Relaxed structures: P21/m ZrS3(001) on P4mm BaTiO3(100)

5 cells of ZrS3(001) on 6 of BaTiO3(100), with [1-20] along [021]; the film is strained by +4.1% and −1.1% in the plane and −0.2% along its normal. The learned potential PET-MAD placed the film on the substrate, for up to three pairs of terminations. DFT then relaxed up to 6 Å on each side of the interface, with the rest of the substrate held and the rest of the film rigid, and the same atoms of each slab alone.

The interface (30 Ba, 90 O, 90 S, 30 Ti and 30 Zr atoms), relaxed in r2SCAN+rVV10:
270
Lattice="7.9523 4.0379 0 -7.9523 8.0758 0 0 0 60.48" pbc="T T F"
O 0.096 1.929 7.818
O -1.941 3.887 7.84
O 2.035 3.887 7.84
O 6.011 3.887 7.84
O -3.88 5.967 7.818
O 0.096 5.967 7.818
O 4.072 5.967 7.818
O -5.917 7.925 7.84
O -1.941 7.925 7.84
O 2.035 7.925 7.84
O -3.88 10.005 7.818
O 0.096 10.005 7.818
Ti -2.064 2.096 7.95
Ti 1.912 2.096 7.95
Ti -6.04 6.134 7.95
Ti -2.064 6.134 7.95
Ti 1.912 6.134 7.95
Ti -2.064 10.172 7.95
O 2.011 1.966 9.83
Ba -0.019 4.047 9.751
Ba 3.957 4.047 9.751
Ba 7.934 4.047 9.751
O -1.966 6.004 9.83
O 2.011 6.004 9.83
O 5.987 6.004 9.83
Ba -3.995 8.085 9.751
Ba -0.019 8.085 9.751
Ba 3.957 8.085 9.751
O -1.966 10.042 9.83
O 2.011 10.042 9.83
O 0.048 1.962 11.818
Ti -2.057 2.101 11.835
Ti 1.919 2.101 11.835
O -1.969 3.935 11.82
O 2.007 3.935 11.82
O 5.984 3.935 11.82
O -3.928 6 11.818
O 0.048 6 11.818
O 4.024 6 11.818
Ti -6.033 6.139 11.835
Ti -2.057 6.139 11.835
Ti 1.919 6.139 11.835
O -5.945 7.973 11.82
O -1.969 7.973 11.82
O 2.007 7.973 11.82
O -3.928 10.038 11.818
O 0.048 10.038 11.818
Ti -2.057 10.177 11.835
Ba 0 0.013 13.803
O 1.988 1.974 13.803
Ba -3.976 4.051 13.803
Ba 0 4.051 13.803
Ba 3.976 4.051 13.803
O -1.988 6.012 13.803
O 1.988 6.012 13.803
O 5.964 6.012 13.803
Ba -3.976 8.088 13.803
Ba 0 8.088 13.803
O -1.988 10.05 13.803
O 1.988 10.05 13.803
O 0 1.974 15.791
Ti -1.988 2.087 15.791
Ti 1.988 2.087 15.791
O -1.988 3.953 15.791
O 1.988 3.953 15.791
O 5.964 3.953 15.791
O -3.976 6.012 15.791
O 0 6.012 15.791
O 3.976 6.012 15.791
Ti -5.964 6.125 15.791
Ti -1.988 6.125 15.791
Ti 1.988 6.125 15.791
O -5.964 7.991 15.791
O -1.988 7.991 15.791
O 1.988 7.991 15.791
O -3.976 10.05 15.791
O 0 10.05 15.791
Ti -1.988 10.163 15.791
Ba 0 0.013 17.78
O 1.988 1.974 17.78
Ba -3.976 4.051 17.78
Ba 0 4.051 17.78
Ba 3.976 4.051 17.78
O -1.988 6.012 17.78
O 1.988 6.012 17.78
O 5.964 6.012 17.78
Ba -3.976 8.088 17.78
Ba 0 8.088 17.78
O -1.988 10.05 17.78
O 1.988 10.05 17.78
O 0 1.974 19.768
Ti -1.988 2.087 19.768
Ti 1.988 2.087 19.768
O -1.988 3.953 19.768
O 1.988 3.953 19.768
O 5.964 3.953 19.768
O -3.976 6.012 19.768
O 0 6.012 19.768
O 3.976 6.012 19.768
Ti -5.964 6.125 19.768
Ti -1.988 6.125 19.768
Ti 1.988 6.125 19.768
O -5.964 7.991 19.768
O -1.988 7.991 19.768
O 1.988 7.991 19.768
O -3.976 10.05 19.768
O 0 10.05 19.768
Ti -1.988 10.163 19.768
Ba -0.002 0.009 21.741
O 1.99 1.974 21.718
Ba -3.976 4.047 21.741
Ba -0.003 4.047 21.741
Ba 3.976 4.048 21.743
O -1.986 6.012 21.718
O 1.99 6.012 21.72
O 5.965 6.01 21.719
Ba -3.976 8.086 21.741
Ba -0.004 8.086 21.743
O 1.988 10.048 21.719
O -1.986 10.05 21.719
O 0.006 1.982 23.756
Ti -1.996 2.07 23.804
Ti 1.98 2.078 23.799
O -1.984 3.969 23.768
O 1.988 3.973 23.768
O 5.966 3.974 23.771
O -3.97 6.016 23.754
O 0.004 6.02 23.755
O 3.98 6.018 23.762
Ti -5.976 6.109 23.798
Ti -1.996 6.113 23.803
Ti 1.975 6.114 23.799
O -5.962 8.007 23.764
O -1.986 8.011 23.773
O 1.986 8.009 23.765
O -3.969 10.059 23.755
O 0.003 10.059 23.762
Ti -1.999 10.153 23.809
Ba 0.003 0.03 25.669
O 1.999 1.971 25.659
Ba -3.974 4.044 25.656
Ba -0.008 4.067 25.672
Ba 3.965 4.055 25.685
O -1.982 6.008 25.665
O 1.983 6.016 25.667
O 5.973 6.008 25.669
Ba -3.982 8.084 25.662
Ba -0.014 8.104 25.689
O 1.995 10.044 25.663
O -1.991 10.056 25.675
S 0.847 2.506 28.9
S 5.399 4.223 28.933
S -3.897 4.941 28.941
S 2.497 5.731 28.946
S 0.63 6.625 28.897
S -2.307 8.152 28.939
S -4.161 9.091 28.946
S -1.011 3.437 28.972
S 2.188 9.885 28.958
S -0.701 11.369 28.96
Zr -0.846 1.352 30.54
Zr 0.753 4.576 30.529
Zr -4.033 7 30.543
Zr 2.333 7.804 30.532
Zr -2.433 10.227 30.543
S 3.13 3.365 31.349
S -1.641 5.792 31.351
S 4.719 6.595 31.354
S -6.414 8.215 31.352
S -0.052 9.016 31.351
S -0.046 2.964 32.389
S 6.313 3.77 32.392
S -4.82 5.379 32.393
S 1.537 6.192 32.389
S -3.233 8.615 32.394
Zr 2.335 1.752 33.224
Zr -2.437 4.174 33.224
Zr 3.925 4.982 33.224
Zr -0.846 7.405 33.224
Zr 0.744 10.635 33.224
S 0.619 0.586 34.816
S 4.066 2.903 34.793
S 2.209 3.817 34.816
S -0.705 5.325 34.793
S 5.657 6.133 34.793
S -2.562 6.239 34.816
S 3.8 7.047 34.816
S -5.477 7.748 34.793
S 0.885 8.556 34.793
S -0.972 9.47 34.816
S -0.207 3.059 37.845
S 6.155 3.866 37.845
S -4.978 5.481 37.845
S 1.384 6.289 37.845
S -3.388 8.712 37.845
S 2.708 1.55 37.868
S -2.063 3.973 37.868
S 4.298 4.781 37.868
S -0.473 7.203 37.868
S 1.118 10.434 37.868
Zr 4.442 2.704 39.44
Zr -0.33 5.127 39.44
Zr 6.032 5.935 39.44
Zr -5.101 7.55 39.44
Zr 1.261 8.357 39.44
S 0.461 0.684 40.281
S 2.052 3.914 40.281
S -2.72 6.337 40.281
S 3.642 7.145 40.281
S -1.129 9.568 40.281
S -1.128 3.512 41.307
S 5.234 4.319 41.307
S 0.462 6.742 41.307
S -4.309 9.165 41.307
S 2.053 9.972 41.307
Zr 1.253 2.301 42.15
Zr -3.518 4.723 42.15
Zr 2.844 5.531 42.15
Zr -1.928 7.954 42.15
Zr -0.337 11.184 42.15
S -0.463 1.135 43.742
S 2.985 3.452 43.719
S 1.128 4.366 43.742
S -1.787 5.874 43.719
S 4.575 6.682 43.719
S -3.644 6.788 43.742
S 2.718 7.596 43.742
S -6.558 8.297 43.719
S -0.196 9.105 43.719
S -2.053 10.019 43.742
S 1.627 2.099 46.794
S -1.288 3.608 46.771
S 5.074 4.415 46.771
S -3.145 4.522 46.794
S 3.217 5.33 46.794
S 0.302 6.838 46.771
S -1.554 7.752 46.794
S -4.469 9.261 46.771
S 1.893 10.069 46.771
S 0.036 10.983 46.794
Zr 3.36 3.253 48.365
Zr -1.411 5.676 48.365
Zr 4.951 6.484 48.365
Zr -6.183 8.099 48.365
Zr 0.179 8.906 48.365
S -0.618 1.236 49.215
S 0.972 4.466 49.215
S -3.799 6.889 49.215
S 2.563 7.696 49.215
S -2.208 10.119 49.215
S 2.564 1.638 50.225
S -2.207 4.061 50.225
S 4.155 4.869 50.225
S -0.617 7.292 50.225
S 0.974 10.522 50.225
Zr 0.178 2.849 51.079
Zr 6.54 3.657 51.079
Zr -4.593 5.272 51.079
Zr 1.769 6.08 51.079
Zr -3.003 8.502 51.079
S 0.315 0.773 52.659
S -1.54 1.692 52.669
S 4.822 2.5 52.669
S 1.905 4.003 52.659
S 0.051 4.923 52.669
S -2.866 6.426 52.659
S 3.496 7.234 52.659
S -4.721 7.346 52.669
S 1.641 8.153 52.669
S -1.275 9.656 52.659

The strained slab of P21/m ZrS3(001) alone (90 S and 30 Zr atoms), relaxed in r2SCAN+rVV10:
120
Lattice="7.9523 4.0379 0 -7.9523 8.0758 0 0 0 38.4" pbc="T T F"
S 0.879 2.505 7.349
S -3.892 4.928 7.349
S 2.47 5.736 7.349
S -2.301 8.158 7.349
S -0.711 11.389 7.349
S -0.979 3.421 7.353
S 5.383 4.229 7.353
S -5.751 5.844 7.353
S 0.611 6.651 7.353
S -4.16 9.074 7.353
Zr -0.843 1.347 8.931
Zr 0.748 4.577 8.931
Zr -4.024 7 8.931
Zr 2.338 7.808 8.931
Zr -2.433 10.23 8.931
S 3.132 3.366 9.765
S -1.639 5.789 9.765
S 4.722 6.597 9.765
S -6.411 8.212 9.765
S -0.049 9.02 9.765
S -0.047 2.962 10.797
S 6.315 3.769 10.797
S -4.819 5.385 10.797
S 1.543 6.192 10.797
S -3.228 8.615 10.797
Zr 2.337 1.752 11.63
Zr -2.434 4.175 11.63
Zr 3.928 4.982 11.63
Zr -0.844 7.405 11.63
Zr 0.747 10.635 11.63
S 0.622 0.586 13.222
S 4.069 2.903 13.199
S 2.212 3.817 13.222
S -0.702 5.325 13.199
S 5.659 6.133 13.199
S -2.559 6.239 13.222
S 3.802 7.047 13.222
S -5.474 7.748 13.199
S 0.888 8.556 13.199
S -0.969 9.47 13.222
S 2.711 1.55 16.274
S -0.204 3.059 16.251
S 6.158 3.867 16.251
S -2.061 3.973 16.274
S 4.301 4.781 16.274
S -4.975 5.482 16.251
S 1.387 6.289 16.251
S -0.47 7.204 16.274
S -3.385 8.712 16.251
S 1.12 10.434 16.274
Zr 4.444 2.704 17.846
Zr -0.327 5.127 17.846
Zr 6.035 5.935 17.846
Zr -5.098 7.55 17.846
Zr 1.264 8.358 17.846
S 0.464 0.684 18.687
S 2.054 3.915 18.687
S -2.717 6.338 18.687
S 3.645 7.145 18.687
S -1.126 9.568 18.687
S -1.125 3.512 19.713
S 5.237 4.32 19.713
S 0.465 6.742 19.713
S -4.306 9.165 19.713
S 2.056 9.973 19.713
Zr 1.256 2.301 20.556
Zr -3.515 4.724 20.556
Zr 2.846 5.531 20.556
Zr -1.925 7.954 20.556
Zr -0.335 11.184 20.556
S -0.46 1.135 22.148
S 2.988 3.452 22.125
S 1.131 4.366 22.148
S -1.784 5.875 22.125
S 4.578 6.682 22.125
S -3.641 6.789 22.148
S 2.721 7.596 22.148
S -6.555 8.297 22.125
S -0.193 9.105 22.125
S -2.05 10.019 22.148
S 1.629 2.099 25.2
S -1.285 3.608 25.177
S 5.077 4.416 25.177
S -3.142 4.522 25.2
S 3.22 5.33 25.2
S 0.305 6.838 25.177
S -1.552 7.753 25.2
S -4.466 9.261 25.177
S 1.896 10.069 25.177
S 0.039 10.983 25.2
Zr 3.363 3.254 26.771
Zr -1.408 5.676 26.771
Zr 4.954 6.484 26.771
Zr -6.18 8.099 26.771
Zr 0.182 8.907 26.771
S -0.615 1.236 27.621
S 0.975 4.466 27.621
S -3.796 6.889 27.621
S 2.566 7.697 27.621
S -2.206 10.119 27.621
S 2.567 1.639 28.631
S -2.205 4.061 28.631
S 4.157 4.869 28.631
S -0.614 7.292 28.631
S 0.976 10.522 28.631
Zr 0.181 2.849 29.485
Zr 6.543 3.657 29.485
Zr -4.59 5.272 29.485
Zr 1.771 6.08 29.485
Zr -3 8.503 29.485
S 0.318 0.773 31.065
S -1.537 1.693 31.075
S 4.825 2.5 31.075
S 1.908 4.003 31.065
S 0.053 4.923 31.075
S -2.863 6.426 31.065
S 3.499 7.234 31.065
S -4.718 7.346 31.075
S 1.644 8.153 31.075
S -1.273 9.656 31.065

The interface (30 Ba, 90 O, 90 S, 30 Ti and 30 Zr atoms), relaxed in r2SCAN+rVV10:
270
Lattice="7.9523 4.0379 0 -7.9523 8.0758 0 0 0 57.6" pbc="T T F"
Ba 0.01 0.02 6.627
O 1.981 1.968 6.581
Ba -3.967 4.058 6.627
Ba 0.01 4.058 6.627
Ba 3.986 4.058 6.627
O -1.995 6.006 6.581
O 1.981 6.006 6.581
O 5.957 6.006 6.581
Ba -3.967 8.096 6.627
Ba 0.01 8.096 6.627
O -1.995 10.044 6.581
O 1.981 10.044 6.581
O -0.009 1.98 8.492
Ti -1.972 2.074 8.474
Ti 2.004 2.074 8.474
O -1.99 3.969 8.484
O 1.986 3.969 8.484
O 5.962 3.969 8.484
O -3.985 6.018 8.492
O -0.009 6.018 8.492
O 3.968 6.018 8.492
Ti -5.949 6.112 8.474
Ti -1.972 6.112 8.474
Ti 2.004 6.112 8.474
O -5.966 8.007 8.484
O -1.99 8.007 8.484
O 1.986 8.007 8.484
O -3.985 10.056 8.492
O -0.008 10.056 8.492
Ti -1.972 10.15 8.474
Ba 0.004 0.014 10.532
O 1.986 1.972 10.521
Ba -3.973 4.052 10.532
Ba 0.004 4.052 10.532
Ba 3.98 4.052 10.532
O -1.99 6.01 10.521
O 1.986 6.01 10.521
O 5.962 6.01 10.521
Ba -3.973 8.089 10.532
Ba 0.004 8.089 10.532
O -1.99 10.048 10.521
O 1.986 10.048 10.521
O 0 1.974 12.492
Ti -1.988 2.087 12.492
Ti 1.988 2.087 12.492
O -1.988 3.953 12.492
O 1.988 3.953 12.492
O 5.964 3.953 12.492
O -3.976 6.012 12.492
O 0 6.012 12.492
O 3.976 6.012 12.492
Ti -5.964 6.125 12.492
Ti -1.988 6.125 12.492
Ti 1.988 6.125 12.492
O -5.964 7.991 12.492
O -1.988 7.991 12.492
O 1.988 7.991 12.492
O -3.976 10.05 12.492
O 0 10.05 12.492
Ti -1.988 10.163 12.492
Ba 0 0.013 14.48
O 1.988 1.974 14.48
Ba -3.976 4.051 14.48
Ba 0 4.051 14.48
Ba 3.976 4.051 14.48
O -1.988 6.012 14.48
O 1.988 6.012 14.48
O 5.964 6.012 14.48
Ba -3.976 8.088 14.48
Ba 0 8.088 14.48
O -1.988 10.05 14.48
O 1.988 10.05 14.48
O 0 1.974 16.468
Ti -1.988 2.087 16.468
Ti 1.988 2.087 16.468
O -1.988 3.953 16.468
O 1.988 3.953 16.468
O 5.964 3.953 16.468
O -3.976 6.012 16.468
O 0 6.012 16.468
O 3.976 6.012 16.468
Ti -5.964 6.125 16.468
Ti -1.988 6.125 16.468
Ti 1.988 6.125 16.468
O -5.964 7.991 16.468
O -1.988 7.991 16.468
O 1.988 7.991 16.468
O -3.976 10.05 16.468
O 0 10.05 16.468
Ti -1.988 10.163 16.468
Ba 0 0.013 18.456
O 1.988 1.974 18.456
Ba -3.976 4.051 18.456
Ba 0 4.051 18.456
Ba 3.976 4.051 18.456
O -1.988 6.012 18.456
O 1.988 6.012 18.456
O 5.964 6.012 18.456
Ba -3.976 8.088 18.456
Ba 0 8.088 18.456
O -1.988 10.05 18.456
O 1.988 10.05 18.456
O -0.038 1.964 20.433
Ti -1.93 2.1 20.427
Ti 2.039 2.105 20.428
O -2.004 3.936 20.441
O 1.97 3.941 20.435
O 5.949 3.934 20.436
O -4.014 6.002 20.44
O -0.041 6.003 20.436
O 3.936 6.003 20.442
Ti -5.908 6.139 20.427
Ti -1.932 6.141 20.428
Ti 2.041 6.141 20.42
O -5.981 7.975 20.438
O -2.004 7.976 20.437
O 1.97 7.977 20.437
O -4.014 10.041 20.443
O -0.038 10.04 20.436
Ti -1.929 10.176 20.418
O 1.973 1.977 22.428
O -1.982 6.003 22.44
O 1.971 6.007 22.424
O 5.982 5.989 22.432
O -1.97 10.029 22.433
O 1.986 10.044 22.432
Ba 0.001 0.009 22.511
Ba -3.98 4.043 22.51
Ba -0.021 4.049 22.509
Ba 3.971 4.044 22.493
Ba -3.987 8.09 22.496
Ba 0 8.088 22.517
Ti 1.904 2.127 24.318
Ti -2.077 6.141 24.328
Ti 1.904 6.129 24.297
Ti 5.886 6.113 24.321
Ti -6.022 6.156 24.32
Ti -2.069 10.157 24.301
O -1.958 3.863 24.412
O 2.014 3.934 24.37
O 6.017 3.866 24.395
O 4.056 5.949 24.396
O -3.906 5.976 24.404
O 0.066 5.979 24.449
O -1.968 7.934 24.416
O 2.047 7.922 24.39
O -5.921 7.955 24.383
O -3.905 10.024 24.387
O 0.09 1.939 24.46
O 0.104 9.999 24.462
S 2.421 2.713 27.199
S -2.332 5.282 27.197
S 5.707 5.265 27.175
S -5.433 6.732 27.222
S 1.014 7.56 27.336
S -0.827 8.492 27.326
S -0.513 4.313 27.387
S 3.829 6.095 27.424
S -7.253 7.707 27.402
S -3.651 9.957 27.413
Zr -2.315 3.214 28.882
Zr 4.069 3.988 28.878
Zr -0.693 6.419 28.895
Zr -5.452 8.798 28.891
Zr 0.874 9.633 28.902
S 0.09 1.969 29.717
S 1.687 5.191 29.728
S -3.09 7.609 29.722
S 3.273 8.443 29.722
S -1.507 10.86 29.728
S 3.258 2.382 30.741
S 4.882 5.596 30.738
S -1.508 4.798 30.758
S -6.262 7.214 30.765
S 0.091 8.023 30.776
Zr 0.886 3.585 31.589
Zr 7.248 4.393 31.589
Zr -3.885 6.008 31.589
Zr 2.476 6.815 31.589
Zr -2.295 9.238 31.589
S 1.027 1.505 33.158
S -0.83 2.42 33.181
S 5.532 3.227 33.181
S -3.744 3.928 33.158
S 2.618 4.736 33.158
S 0.76 5.65 33.181
S -2.154 7.159 33.158
S -4.011 8.073 33.181
S 2.351 8.88 33.181
S -0.563 10.389 33.158
S 3.116 2.469 36.21
S 1.259 3.384 36.233
S 7.621 4.191 36.233
S -1.655 4.892 36.21
S 4.707 5.7 36.21
S -3.512 5.806 36.233
S 2.85 6.614 36.233
S -6.427 7.315 36.21
S -0.065 8.122 36.21
S -1.922 9.037 36.233
Zr 1.403 1.307 37.804
Zr -3.369 3.73 37.804
Zr 2.993 4.538 37.804
Zr -1.778 6.96 37.804
Zr -0.188 10.191 37.804
S -0.987 2.518 38.646
S 5.374 3.325 38.646
S 0.603 5.748 38.646
S -4.168 8.17 38.646
S 2.194 8.978 38.646
S 2.195 2.922 39.671
S -2.577 5.345 39.671
S 3.785 6.153 39.671
S -7.348 7.768 39.671
S -0.986 8.575 39.671
Zr -0.196 4.134 40.514
Zr 6.166 4.942 40.514
Zr -4.967 6.557 40.514
Zr 1.395 7.364 40.514
Zr -3.377 9.787 40.514
S -0.054 2.055 42.084
S -1.911 2.969 42.106
S 4.451 3.776 42.106
S 1.536 5.285 42.084
S -0.321 6.199 42.106
S -3.235 7.708 42.084
S 3.127 8.515 42.084
S -5.092 8.622 42.106
S 1.27 9.429 42.106
S -1.645 10.938 42.084
S 2.035 3.018 45.135
S -2.737 5.441 45.135
S 3.625 6.249 45.135
S -7.508 7.864 45.135
S -1.146 8.671 45.135
S 0.178 3.933 45.159
S 6.54 4.74 45.159
S -4.593 6.355 45.159
S 1.768 7.163 45.159
S -3.003 9.586 45.159
Zr 0.321 1.856 46.73
Zr 1.912 5.087 46.73
Zr -2.86 7.509 46.73
Zr 3.502 8.317 46.73
Zr -1.269 10.74 46.73
S -2.067 3.069 47.58
S 4.295 3.877 47.58
S -0.476 6.299 47.58
S -5.248 8.722 47.58
S 1.114 9.53 47.58
S 1.115 3.472 48.59
S 7.477 4.279 48.59
S -3.656 5.894 48.59
S 2.706 6.702 48.59
S -2.065 9.125 48.59
Zr 3.501 2.26 49.443
Zr -1.27 4.683 49.443
Zr 5.091 5.49 49.443
Zr -6.042 7.105 49.443
Zr 0.32 7.913 49.443
S 1.783 1.103 51.033
S -1.134 2.606 51.024
S 5.228 3.414 51.024
S -2.989 3.526 51.033
S 3.373 4.333 51.033
S 0.457 5.837 51.024
S -1.398 6.756 51.033
S -4.315 8.259 51.024
S 2.047 9.067 51.024
S 0.192 9.986 51.033
